Relaxed structures from a DFT study of atomic F adsorbed on Si-terminated IrSi(011) (axes b < a < c) precovered with 5.7 F per nm²

They can include metastable forms and reference structures, such as a clean host or a free molecule. Learned potentials proposed many of the starting structures, and made any amorphous part.

A slab (F9Ir48Si48), relaxed in rev-vdW-DF2 with the first 48 atoms held:
105
Lattice="13.176 0 0 -5.5698 11.9409 0 0 0 22.5" pbc="T T F"
Si 6.923 2.416 6
Si -0.296 2.818 6
Si 2.237 5.401 6
Si 8.194 5.803 6
Si -2.449 8.386 6
Si 3.507 8.788 6
Si 6.04 11.371 6
Si -1.179 11.774 6
Ir 0.398 0.6 6.788
Ir 4.62 2.107 6.788
Ir 8.888 3.585 6.788
Ir -0.066 5.092 6.788
Ir 4.201 6.571 6.788
Ir 8.423 8.078 6.788
Ir -0.485 9.556 6.788
Ir 3.737 11.063 6.788
Ir 6.696 0.194 7.05
Ir 10.963 1.672 7.05
Ir 2.009 3.179 7.05
Ir 6.277 4.657 7.05
Ir -2.677 6.164 7.05
Ir 1.59 7.643 7.05
Ir 5.812 9.15 7.05
Ir -3.096 10.628 7.05
Si 2.703 0.961 7.837
Si 8.66 1.364 7.837
Si 11.193 3.947 7.837
Si 3.973 4.349 7.837
Si 6.506 6.932 7.837
Si -0.713 7.334 7.837
Si 1.82 9.917 7.837
Si 7.777 10.319 7.837
Si 12.434 0.724 8.916
Si 5.215 1.126 8.916
Si 7.747 3.709 8.916
Si 0.528 4.111 8.916
Si 3.061 6.694 8.916
Si 9.018 7.096 8.916
Si -1.625 9.68 8.916
Si 4.331 10.082 8.916
Ir 10.131 0.415 9.704
Ir 1.222 1.894 9.704
Ir 5.444 3.401 9.704
Ir 9.712 4.879 9.704
Ir 0.758 6.386 9.704
Ir 5.025 7.864 9.704
Ir -3.929 9.371 9.704
Ir 0.339 10.849 9.704
Ir 7.506 1.497 9.883
Ir -1.378 2.958 9.881
Ir 2.817 4.48 9.893
Ir 7.119 5.946 9.883
Ir -1.866 7.473 9.884
Ir 2.434 8.931 9.881
Ir 6.635 10.469 9.904
Ir -2.252 11.91 9.897
Si 3.493 2.268 10.728
Si 9.495 2.645 10.698
Si -1.182 5.253 10.71
Si 4.816 5.625 10.692
Si 7.309 8.243 10.712
Si 0.133 8.617 10.701
Si 2.63 11.22 10.707
Si -4.548 11.609 10.742
Si 0.108 2.104 11.846
Si 6.074 2.46 11.911
Si 8.616 5.07 11.932
Si 1.398 5.452 11.925
Si 3.953 8.057 11.933
Si -3.268 8.467 11.912
Si -0.772 11.084 11.944
Si 5.239 11.449 11.935
Ir 6.885 0.243 12.496
Ir 10.956 1.847 12.473
Ir 6.265 4.806 12.464
Ir -2.523 6.235 12.491
Ir 1.6 7.798 12.468
Ir 5.991 9.223 12.515
Ir -3.12 10.726 12.475
Ir 2.144 3.212 12.563
Ir 4.194 1.391 12.727
Ir 8.355 2.824 12.715
Ir -0.536 4.292 12.724
Ir 3.674 5.806 12.708
Ir 7.979 7.283 12.717
Ir -0.986 8.812 12.72
Ir 3.307 10.255 12.714
Ir 7.53 11.839 12.788
Si 9.073 0.609 13.595
Si 4.346 3.626 13.645
Si 10.335 3.987 13.597
Si -0.316 6.586 13.585
Si 5.676 6.948 13.587
Si 8.178 9.573 13.62
Si 0.996 9.946 13.586
Si 1.383 1.423 14.039
F 2.526 0.683 14.933
F 9.24 0.583 15.19
F 0.449 2.057 15.19
F 4.535 3.632 15.239
F 10.238 4.12 15.192
F -0.142 6.561 15.18
F 5.589 7.074 15.184
F 8.351 9.514 15.215
F 0.931 10.065 15.186

A slab (F9Ir48Si48), relaxed in rev-vdW-DF2 with the first 48 atoms held:
105
Lattice="13.176 0 0 -5.5698 11.9409 0 0 0 22.5" pbc="T T F"
Si 6.923 2.416 6
Si -0.296 2.818 6
Si 2.237 5.401 6
Si 8.194 5.803 6
Si -2.449 8.386 6
Si 3.507 8.788 6
Si 6.04 11.371 6
Si -1.179 11.774 6
Ir 0.398 0.6 6.788
Ir 4.62 2.107 6.788
Ir 8.888 3.585 6.788
Ir -0.066 5.092 6.788
Ir 4.201 6.571 6.788
Ir 8.423 8.078 6.788
Ir -0.485 9.556 6.788
Ir 3.737 11.063 6.788
Ir 6.696 0.194 7.05
Ir 10.963 1.672 7.05
Ir 2.009 3.179 7.05
Ir 6.277 4.657 7.05
Ir -2.677 6.164 7.05
Ir 1.59 7.643 7.05
Ir 5.812 9.15 7.05
Ir -3.096 10.628 7.05
Si 2.703 0.961 7.837
Si 8.66 1.364 7.837
Si 11.193 3.947 7.837
Si 3.973 4.349 7.837
Si 6.506 6.932 7.837
Si -0.713 7.334 7.837
Si 1.82 9.917 7.837
Si 7.777 10.319 7.837
Si 12.434 0.724 8.916
Si 5.215 1.126 8.916
Si 7.747 3.709 8.916
Si 0.528 4.111 8.916
Si 3.061 6.694 8.916
Si 9.018 7.096 8.916
Si -1.625 9.68 8.916
Si 4.331 10.082 8.916
Ir 10.131 0.415 9.704
Ir 1.222 1.894 9.704
Ir 5.444 3.401 9.704
Ir 9.712 4.879 9.704
Ir 0.758 6.386 9.704
Ir 5.025 7.864 9.704
Ir -3.929 9.371 9.704
Ir 0.339 10.849 9.704
Ir 7.506 1.498 9.883
Ir -1.377 2.959 9.881
Ir 2.817 4.48 9.894
Ir 7.12 5.946 9.883
Ir -1.865 7.473 9.885
Ir 2.434 8.931 9.882
Ir 6.636 10.47 9.905
Ir -2.251 11.912 9.897
Si 3.493 2.27 10.731
Si 9.496 2.645 10.699
Si -1.182 5.254 10.711
Si 4.816 5.625 10.694
Si 7.31 8.244 10.713
Si 0.133 8.617 10.703
Si 2.63 11.221 10.708
Si -4.547 11.611 10.742
Si 0.112 2.109 11.848
Si 6.077 2.465 11.912
Si 8.618 5.074 11.932
Si 1.402 5.456 11.926
Si 3.955 8.062 11.934
Si -3.265 8.47 11.913
Si -0.769 11.089 11.945
Si 5.241 11.453 11.936
Ir 6.887 0.247 12.498
Ir 10.959 1.85 12.473
Ir 6.268 4.811 12.467
Ir -2.519 6.239 12.492
Ir 1.603 7.803 12.472
Ir 5.994 9.227 12.516
Ir -3.117 10.729 12.474
Ir 2.147 3.218 12.569
Ir 4.196 1.396 12.731
Ir 8.359 2.828 12.716
Ir -0.533 4.297 12.726
Ir 3.677 5.811 12.711
Ir 7.982 7.287 12.719
Ir -0.983 8.817 12.723
Ir 3.309 10.26 12.716
Ir 7.532 11.843 12.789
Si 9.077 0.614 13.596
Si 4.352 3.632 13.647
Si 10.338 3.991 13.597
Si -0.312 6.591 13.586
Si 5.679 6.954 13.588
Si 8.182 9.577 13.62
Si 0.998 9.953 13.588
Si 1.385 1.425 14.04
F 2.533 0.688 14.931
F 9.245 0.588 15.191
F 0.454 2.058 15.195
F 4.542 3.637 15.24
F 10.241 4.124 15.193
F -0.138 6.566 15.181
F 5.592 7.081 15.185
F 8.357 9.518 15.215
F 0.931 10.073 15.188

A slab (F9Ir48Si48), relaxed in rev-vdW-DF2 with the first 48 atoms held:
105
Lattice="13.176 0 0 -5.5698 11.9409 0 0 0 22.5" pbc="T T F"
Si 6.923 2.416 6
Si -0.296 2.818 6
Si 2.237 5.401 6
Si 8.194 5.803 6
Si -2.449 8.386 6
Si 3.507 8.788 6
Si 6.04 11.371 6
Si -1.179 11.774 6
Ir 0.398 0.6 6.788
Ir 4.62 2.107 6.788
Ir 8.888 3.585 6.788
Ir -0.066 5.092 6.788
Ir 4.201 6.571 6.788
Ir 8.423 8.078 6.788
Ir -0.485 9.556 6.788
Ir 3.737 11.063 6.788
Ir 6.696 0.194 7.05
Ir 10.963 1.672 7.05
Ir 2.009 3.179 7.05
Ir 6.277 4.657 7.05
Ir -2.677 6.164 7.05
Ir 1.59 7.643 7.05
Ir 5.812 9.15 7.05
Ir -3.096 10.628 7.05
Si 2.703 0.961 7.837
Si 8.66 1.364 7.837
Si 11.193 3.947 7.837
Si 3.973 4.349 7.837
Si 6.506 6.932 7.837
Si -0.713 7.334 7.837
Si 1.82 9.917 7.837
Si 7.777 10.319 7.837
Si 12.434 0.724 8.916
Si 5.215 1.126 8.916
Si 7.747 3.709 8.916
Si 0.528 4.111 8.916
Si 3.061 6.694 8.916
Si 9.018 7.096 8.916
Si -1.625 9.68 8.916
Si 4.331 10.082 8.916
Ir 10.131 0.415 9.704
Ir 1.222 1.894 9.704
Ir 5.444 3.401 9.704
Ir 9.712 4.879 9.704
Ir 0.758 6.386 9.704
Ir 5.025 7.864 9.704
Ir -3.929 9.371 9.704
Ir 0.339 10.849 9.704
Ir 7.508 1.499 9.878
Ir -1.37 2.953 9.88
Ir 2.825 4.486 9.897
Ir 7.116 5.942 9.886
Ir -1.868 7.47 9.878
Ir 2.433 8.929 9.879
Ir 6.63 10.466 9.887
Ir -2.26 11.906 9.872
Si 3.505 2.256 10.689
Si 9.505 2.639 10.701
Si -1.184 5.257 10.683
Si 4.82 5.629 10.718
Si 7.304 8.243 10.7
Si 0.136 8.612 10.698
Si 2.629 11.222 10.701
Si -4.564 11.603 10.714
Si 0.134 2.069 11.913
Si 6.068 2.477 11.937
Si 8.612 5.055 11.93
Si 1.411 5.499 11.913
Si 3.942 8.069 11.932
Si -3.284 8.43 11.921
Si -0.766 11.041 11.926
Si 5.229 11.45 11.945
Ir 2.143 3.287 12.417
Ir -3.102 10.742 12.431
Ir 6.834 0.255 12.467
Ir 10.969 1.84 12.483
Ir 6.262 4.805 12.497
Ir -2.524 6.211 12.478
Ir 1.6 7.819 12.486
Ir 5.977 9.225 12.492
Ir 4.093 1.306 12.715
Ir 8.355 2.815 12.711
Ir -0.515 4.298 12.673
Ir 3.688 5.836 12.739
Ir 7.955 7.257 12.7
Ir -1.003 8.786 12.708
Ir 3.282 10.271 12.716
Ir 7.536 11.802 12.772
Si 9.051 0.611 13.587
Si 4.358 3.585 13.584
Si 10.354 3.971 13.583
Si -0.32 6.577 13.578
Si 5.673 6.973 13.597
Si 8.17 9.532 13.587
Si 0.973 9.961 13.584
Si 1.936 0.767 13.949
F 1.465 2.217 14.625
F 9.206 0.591 15.185
F 4.445 3.574 15.187
F 10.273 4.103 15.18
F -0.146 6.533 15.173
F 5.589 7.109 15.194
F 8.339 9.48 15.18
F 0.882 10.095 15.18
F 2.342 0.059 15.339

A slab (F9Ir48Si48), relaxed in rev-vdW-DF2 with the first 48 atoms held:
105
Lattice="13.176 0 0 -5.5698 11.9409 0 0 0 22.5" pbc="T T F"
Si 6.923 2.416 6
Si -0.296 2.818 6
Si 2.237 5.401 6
Si 8.194 5.803 6
Si -2.449 8.386 6
Si 3.507 8.788 6
Si 6.04 11.371 6
Si -1.179 11.774 6
Ir 0.398 0.6 6.788
Ir 4.62 2.107 6.788
Ir 8.888 3.585 6.788
Ir -0.066 5.092 6.788
Ir 4.201 6.571 6.788
Ir 8.423 8.078 6.788
Ir -0.485 9.556 6.788
Ir 3.737 11.063 6.788
Ir 6.696 0.194 7.05
Ir 10.963 1.672 7.05
Ir 2.009 3.179 7.05
Ir 6.277 4.657 7.05
Ir -2.677 6.164 7.05
Ir 1.59 7.643 7.05
Ir 5.812 9.15 7.05
Ir -3.096 10.628 7.05
Si 2.703 0.961 7.837
Si 8.66 1.364 7.837
Si 11.193 3.947 7.837
Si 3.973 4.349 7.837
Si 6.506 6.932 7.837
Si -0.713 7.334 7.837
Si 1.82 9.917 7.837
Si 7.777 10.319 7.837
Si 12.434 0.724 8.916
Si 5.215 1.126 8.916
Si 7.747 3.709 8.916
Si 0.528 4.111 8.916
Si 3.061 6.694 8.916
Si 9.018 7.096 8.916
Si -1.625 9.68 8.916
Si 4.331 10.082 8.916
Ir 10.131 0.415 9.704
Ir 1.222 1.894 9.704
Ir 5.444 3.401 9.704
Ir 9.712 4.879 9.704
Ir 0.758 6.386 9.704
Ir 5.025 7.864 9.704
Ir -3.929 9.371 9.704
Ir 0.339 10.849 9.704
Ir 7.508 1.5 9.879
Ir -1.37 2.954 9.88
Ir 2.827 4.488 9.898
Ir 7.117 5.944 9.887
Ir -1.867 7.471 9.879
Ir 2.434 8.931 9.88
Ir 6.63 10.467 9.887
Ir -2.259 11.907 9.873
Si 3.505 2.258 10.691
Si 9.506 2.639 10.703
Si -1.184 5.258 10.686
Si 4.822 5.63 10.721
Si 7.303 8.245 10.703
Si 0.137 8.613 10.7
Si 2.629 11.223 10.703
Si -4.565 11.604 10.717
Si 0.137 2.076 11.914
Si 6.073 2.485 11.937
Si 8.616 5.063 11.931
Si 1.416 5.506 11.912
Si 3.947 8.076 11.932
Si -3.28 8.437 11.922
Si -0.762 11.048 11.927
Si 5.234 11.458 11.945
Ir 2.147 3.293 12.419
Ir -3.098 10.749 12.434
Ir 6.838 0.263 12.472
Ir 10.973 1.848 12.487
Ir 6.267 4.812 12.503
Ir -2.519 6.219 12.482
Ir 1.605 7.827 12.49
Ir 5.982 9.233 12.497
Ir 4.098 1.313 12.719
Ir 8.359 2.823 12.715
Ir -0.51 4.306 12.678
Ir 3.693 5.845 12.743
Ir 7.961 7.264 12.703
Ir -0.999 8.794 12.711
Ir 3.287 10.278 12.72
Ir 7.542 11.813 12.777
Si 9.056 0.618 13.589
Si 4.362 3.592 13.586
Si 10.358 3.979 13.585
Si -0.314 6.584 13.58
Si 5.677 6.981 13.6
Si 8.176 9.541 13.589
Si 0.977 9.969 13.586
Si 1.943 0.78 13.954
F 1.475 2.227 14.637
F 9.211 0.598 15.187
F 4.446 3.58 15.189
F 10.276 4.111 15.182
F -0.14 6.54 15.175
F 5.592 7.117 15.197
F 8.344 9.487 15.183
F 0.886 10.103 15.182
F 2.35 0.063 15.338

A slab (F10Ir48Si48), relaxed in rev-vdW-DF2 with the first 48 atoms held:
106
Lattice="13.176 0 0 -5.5698 11.9409 0 0 0 22.5" pbc="T T F"
Si 6.923 2.416 6
Si -0.296 2.818 6
Si 2.237 5.401 6
Si 8.194 5.803 6
Si -2.449 8.386 6
Si 3.507 8.788 6
Si 6.04 11.371 6
Si -1.179 11.774 6
Ir 0.398 0.6 6.788
Ir 4.62 2.107 6.788
Ir 8.888 3.585 6.788
Ir -0.066 5.092 6.788
Ir 4.201 6.571 6.788
Ir 8.423 8.078 6.788
Ir -0.485 9.556 6.788
Ir 3.737 11.063 6.788
Ir 6.696 0.194 7.05
Ir 10.963 1.672 7.05
Ir 2.009 3.179 7.05
Ir 6.277 4.657 7.05
Ir -2.677 6.164 7.05
Ir 1.59 7.643 7.05
Ir 5.812 9.15 7.05
Ir -3.096 10.628 7.05
Si 2.703 0.961 7.837
Si 8.66 1.364 7.837
Si 11.193 3.947 7.837
Si 3.973 4.349 7.837
Si 6.506 6.932 7.837
Si -0.713 7.334 7.837
Si 1.82 9.917 7.837
Si 7.777 10.319 7.837
Si 12.434 0.724 8.916
Si 5.215 1.126 8.916
Si 7.747 3.709 8.916
Si 0.528 4.111 8.916
Si 3.061 6.694 8.916
Si 9.018 7.096 8.916
Si -1.625 9.68 8.916
Si 4.331 10.082 8.916
Ir 10.131 0.415 9.704
Ir 1.222 1.894 9.704
Ir 5.444 3.401 9.704
Ir 9.712 4.879 9.704
Ir 0.758 6.386 9.704
Ir 5.025 7.864 9.704
Ir -3.929 9.371 9.704
Ir 0.339 10.849 9.704
Ir -2.253 11.899 9.837
Ir -1.38 2.958 9.898
Ir 2.813 4.474 9.868
Ir 7.113 5.932 9.87
Ir -1.851 7.488 9.915
Ir 2.445 8.933 9.879
Ir 6.626 10.447 9.881
Ir 7.49 1.481 9.968
Si 3.51 2.237 10.648
Si 9.522 2.635 10.721
Si -1.199 5.254 10.72
Si 4.814 5.616 10.682
Si 7.326 8.213 10.699
Si 0.135 8.662 10.67
Si 2.607 11.228 10.717
Si -4.542 11.614 10.682
Si 5.222 11.425 11.834
Si 0.064 2.091 11.907
Si 8.601 5.044 11.903
Si 1.378 5.441 11.921
Si 3.931 8.03 11.916
Si -3.252 8.438 11.918
Si 6.163 2.303 11.988
Ir 2.137 3.21 12.412
Ir 6.23 4.763 12.44
Ir 1.56 7.772 12.419
Ir 0.722 11.676 12.35
Ir -2.538 6.235 12.523
Ir 5.967 9.19 12.452
Ir -3.134 10.708 12.544
Ir 10.915 1.792 12.579
Ir 4.121 1.333 12.726
Ir 8.417 2.893 12.703
Ir -0.548 4.296 12.732
Ir 3.653 5.785 12.688
Ir 7.97 7.251 12.717
Ir -0.94 8.95 12.725
Ir 3.287 10.268 12.691
Ir 7.462 11.764 12.678
Si 1.768 1.019 13.573
Si 4.331 3.576 13.568
Si -0.35 6.654 13.57
Si 5.669 6.909 13.559
Si 8.155 9.547 13.591
Si 10.372 3.975 13.659
Si 1.207 9.733 13.744
Si -1.174 11.12 13.764
Si 9.563 0.296 13.977
F 8.293 1.013 14.706
F 1.659 1.167 15.166
F 4.454 3.583 15.167
F -0.21 6.642 15.167
F 5.564 7.058 15.153
F 8.257 9.545 15.19
F 4.87 11.725 15.222
F 10.265 4.126 15.253
F 1.244 9.748 15.341
F -1.165 11.188 15.362

A slab (F10Ir48Si48), relaxed in rev-vdW-DF2 with the first 48 atoms held:
106
Lattice="13.176 0 0 -5.5698 11.9409 0 0 0 22.5" pbc="T T F"
Si 6.923 2.416 6
Si -0.296 2.818 6
Si 2.237 5.401 6
Si 8.194 5.803 6
Si -2.449 8.386 6
Si 3.507 8.788 6
Si 6.04 11.371 6
Si -1.179 11.774 6
Ir 0.398 0.6 6.788
Ir 4.62 2.107 6.788
Ir 8.888 3.585 6.788
Ir -0.066 5.092 6.788
Ir 4.201 6.571 6.788
Ir 8.423 8.078 6.788
Ir -0.485 9.556 6.788
Ir 3.737 11.063 6.788
Ir 6.696 0.194 7.05
Ir 10.963 1.672 7.05
Ir 2.009 3.179 7.05
Ir 6.277 4.657 7.05
Ir -2.677 6.164 7.05
Ir 1.59 7.643 7.05
Ir 5.812 9.15 7.05
Ir -3.096 10.628 7.05
Si 2.703 0.961 7.837
Si 8.66 1.364 7.837
Si 11.193 3.947 7.837
Si 3.973 4.349 7.837
Si 6.506 6.932 7.837
Si -0.713 7.334 7.837
Si 1.82 9.917 7.837
Si 7.777 10.319 7.837
Si 12.434 0.724 8.916
Si 5.215 1.126 8.916
Si 7.747 3.709 8.916
Si 0.528 4.111 8.916
Si 3.061 6.694 8.916
Si 9.018 7.096 8.916
Si -1.625 9.68 8.916
Si 4.331 10.082 8.916
Ir 10.131 0.415 9.704
Ir 1.222 1.894 9.704
Ir 5.444 3.401 9.704
Ir 9.712 4.879 9.704
Ir 0.758 6.386 9.704
Ir 5.025 7.864 9.704
Ir -3.929 9.371 9.704
Ir 0.339 10.849 9.704
Ir 2.436 8.91 9.835
Ir 7.506 1.488 9.873
Ir -1.363 2.977 9.9
Ir 2.833 4.488 9.908
Ir 7.126 5.944 9.876
Ir -1.873 7.472 9.906
Ir 6.609 10.445 9.913
Ir -2.258 11.921 9.891
Si 3.499 2.267 10.718
Si 9.515 2.631 10.693
Si -1.159 5.259 10.744
Si 4.798 5.702 10.704
Si 7.246 8.246 10.707
Si 0.17 8.609 10.699
Si 2.626 11.178 10.659
Si -4.558 11.602 10.695
Si 1.468 5.475 11.846
Si 0.122 2.108 11.933
Si 6.071 2.436 11.914
Si 8.639 5.041 11.891
Si -3.223 8.452 11.935
Si -0.801 11.014 11.901
Si 5.203 11.381 11.913
Ir 6.838 0.212 12.421
Ir 6.271 4.768 12.394
Ir 10.959 1.819 12.48
Ir 2.162 3.251 12.509
Ir -2.566 6.16 12.467
Ir -3.15 10.798 12.488
Ir 1.61 7.716 12.641
Ir 5.827 9.076 12.574
Ir 4.142 1.293 12.725
Ir 8.356 2.805 12.692
Ir 7.99 7.262 12.65
Ir -0.922 8.835 12.69
Ir 3.28 10.278 12.731
Ir 7.448 11.784 12.69
Ir -0.48 4.351 12.784
Ir 3.745 5.859 12.78
Si 8.062 9.535 13.549
Si 9.022 0.601 13.575
Si 1.832 0.994 13.601
Si 4.367 3.61 13.584
Si 10.369 3.946 13.594
Si 0.97 9.972 13.629
Si 5.884 6.768 13.68
Si 3.728 8.129 13.675
Si 0.276 6.293 14.061
F -0.867 7.074 14.916
F 8.235 9.518 15.144
F 9.157 0.588 15.173
F 1.722 1.124 15.196
F 4.547 3.577 15.175
F 10.237 4.074 15.188
F 1.199 5.694 15.236
F 0.868 10.155 15.219
F 6.038 6.698 15.273
F 3.691 8.206 15.282

A slab (F10Ir48Si48), relaxed in rev-vdW-DF2 with the first 48 atoms held:
106
Lattice="13.176 0 0 -5.5698 11.9409 0 0 0 22.5" pbc="T T F"
Si 6.923 2.416 6
Si -0.296 2.818 6
Si 2.237 5.401 6
Si 8.194 5.803 6
Si -2.449 8.386 6
Si 3.507 8.788 6
Si 6.04 11.371 6
Si -1.179 11.774 6
Ir 0.398 0.6 6.788
Ir 4.62 2.107 6.788
Ir 8.888 3.585 6.788
Ir -0.066 5.092 6.788
Ir 4.201 6.571 6.788
Ir 8.423 8.078 6.788
Ir -0.485 9.556 6.788
Ir 3.737 11.063 6.788
Ir 6.696 0.194 7.05
Ir 10.963 1.672 7.05
Ir 2.009 3.179 7.05
Ir 6.277 4.657 7.05
Ir -2.677 6.164 7.05
Ir 1.59 7.643 7.05
Ir 5.812 9.15 7.05
Ir -3.096 10.628 7.05
Si 2.703 0.961 7.837
Si 8.66 1.364 7.837
Si 11.193 3.947 7.837
Si 3.973 4.349 7.837
Si 6.506 6.932 7.837
Si -0.713 7.334 7.837
Si 1.82 9.917 7.837
Si 7.777 10.319 7.837
Si 12.434 0.724 8.916
Si 5.215 1.126 8.916
Si 7.747 3.709 8.916
Si 0.528 4.111 8.916
Si 3.061 6.694 8.916
Si 9.018 7.096 8.916
Si -1.625 9.68 8.916
Si 4.331 10.082 8.916
Ir 10.131 0.415 9.704
Ir 1.222 1.894 9.704
Ir 5.444 3.401 9.704
Ir 9.712 4.879 9.704
Ir 0.758 6.386 9.704
Ir 5.025 7.864 9.704
Ir -3.929 9.371 9.704
Ir 0.339 10.849 9.704
Ir 2.44 8.909 9.833
Ir 7.505 1.484 9.872
Ir -1.379 2.956 9.873
Ir 2.828 4.487 9.922
Ir 7.127 5.942 9.876
Ir -1.867 7.472 9.893
Ir 6.623 10.457 9.934
Ir -2.254 11.917 9.905
Si 3.482 2.272 10.747
Si 9.499 2.632 10.682
Si -1.168 5.242 10.717
Si 4.8 5.694 10.685
Si 7.248 8.247 10.706
Si 0.165 8.621 10.676
Si 2.635 11.177 10.662
Si -4.551 11.611 10.732
Si 0.111 2.106 11.843
Si 6.065 2.415 11.895
Si 8.639 5.019 11.911
Si 1.445 5.449 11.913
Si -3.262 8.453 11.907
Si -0.807 11.097 11.934
Si 5.261 11.375 11.922
Ir 6.885 0.207 12.438
Ir 10.96 1.81 12.444
Ir 6.258 4.753 12.381
Ir -2.515 6.216 12.487
Ir 1.633 7.748 12.522
Ir -3.151 10.702 12.467
Ir 2.127 3.213 12.587
Ir 7.996 7.235 12.643
Ir 5.856 9.069 12.589
Ir 4.181 1.401 12.749
Ir 8.355 2.787 12.694
Ir -0.512 4.298 12.738
Ir -0.978 8.796 12.669
Ir 3.322 10.287 12.727
Ir 3.733 5.873 12.751
Ir 7.524 11.832 12.771
Si 9.063 0.596 13.587
Si 4.332 3.664 13.64
Si 10.354 3.943 13.578
Si -0.291 6.598 13.576
Si 3.733 8.126 13.645
Si 8.064 9.527 13.573
Si 0.954 9.954 13.562
Si 5.878 6.757 13.669
Si 1.37 1.401 14.046
F 2.524 0.652 14.922
F 9.209 0.581 15.184
F 0.44 2.016 15.208
F 4.529 3.671 15.23
F 10.241 4.077 15.172
F -0.158 6.602 15.173
F 8.267 9.462 15.164
F 0.867 10.093 15.158
F 6.022 6.685 15.263
F 3.645 8.199 15.25

A slab (F9Ir48Si48), relaxed in rev-vdW-DF2 with the first 48 atoms held:
105
Lattice="13.176 0 0 -5.5698 11.9409 0 0 0 22.5" pbc="T T F"
Si 6.923 2.416 6
Si -0.296 2.818 6
Si 2.237 5.401 6
Si 8.194 5.803 6
Si -2.449 8.386 6
Si 3.507 8.788 6
Si 6.04 11.371 6
Si -1.179 11.774 6
Ir 0.398 0.6 6.788
Ir 4.62 2.107 6.788
Ir 8.888 3.585 6.788
Ir -0.066 5.092 6.788
Ir 4.201 6.571 6.788
Ir 8.423 8.078 6.788
Ir -0.485 9.556 6.788
Ir 3.737 11.063 6.788
Ir 6.696 0.194 7.05
Ir 10.963 1.672 7.05
Ir 2.009 3.179 7.05
Ir 6.277 4.657 7.05
Ir -2.677 6.164 7.05
Ir 1.59 7.643 7.05
Ir 5.812 9.15 7.05
Ir -3.096 10.628 7.05
Si 2.703 0.961 7.837
Si 8.66 1.364 7.837
Si 11.193 3.947 7.837
Si 3.973 4.349 7.837
Si 6.506 6.932 7.837
Si -0.713 7.334 7.837
Si 1.82 9.917 7.837
Si 7.777 10.319 7.837
Si 12.434 0.724 8.916
Si 5.215 1.126 8.916
Si 7.747 3.709 8.916
Si 0.528 4.111 8.916
Si 3.061 6.694 8.916
Si 9.018 7.096 8.916
Si -1.625 9.68 8.916
Si 4.331 10.082 8.916
Ir 10.131 0.415 9.704
Ir 1.222 1.894 9.704
Ir 5.444 3.401 9.704
Ir 9.712 4.879 9.704
Ir 0.758 6.386 9.704
Ir 5.025 7.864 9.704
Ir -3.929 9.371 9.704
Ir 0.339 10.849 9.704
Ir 7.501 1.501 9.897
Ir -1.376 2.954 9.893
Ir 2.819 4.488 9.881
Ir 7.115 5.942 9.882
Ir -1.866 7.473 9.883
Ir 2.438 8.946 9.904
Ir 6.625 10.449 9.88
Ir -2.254 11.916 9.884
Si 3.508 2.27 10.701
Si 9.51 2.632 10.727
Si -1.182 5.249 10.692
Si 4.811 5.634 10.706
Si 7.314 8.231 10.697
Si 0.135 8.616 10.711
Si 2.63 11.234 10.741
Si -4.555 11.598 10.709
Si 5.223 11.436 11.847
Si 0.106 2.08 11.925
Si 6.128 2.492 11.944
Si 8.593 5.053 11.912
Si 1.387 5.495 11.933
Si 3.917 8.095 11.936
Si -3.292 8.458 11.931
Si -0.762 11.065 11.913
Ir 6.792 0.211 12.473
Ir 2.147 3.255 12.469
Ir 6.241 4.849 12.494
Ir -2.537 6.217 12.464
Ir 1.581 7.836 12.513
Ir 5.974 9.217 12.472
Ir -3.098 10.798 12.49
Ir 10.936 1.809 12.561
Ir 4.157 1.339 12.72
Ir 8.42 2.897 12.727
Ir -0.535 4.292 12.708
Ir 3.652 5.84 12.715
Ir 7.959 7.274 12.715
Ir -1.018 8.816 12.718
Ir 7.478 11.777 12.724
Ir 3.301 10.336 12.788
Si 1.858 1.006 13.585
Si 4.351 3.614 13.586
Si 10.381 3.981 13.645
Si -0.347 6.589 13.586
Si 5.649 6.988 13.595
Si 8.176 9.559 13.597
Si 0.973 9.966 13.62
Si 9.635 0.365 14.036
F 8.479 1.091 14.926
F 1.761 1.153 15.18
F 4.489 3.605 15.186
F 10.305 4.154 15.238
F -0.193 6.563 15.184
F 5.555 7.129 15.19
F 8.337 9.527 15.192
F 0.848 10.095 15.215
F 5.03 11.729 15.193
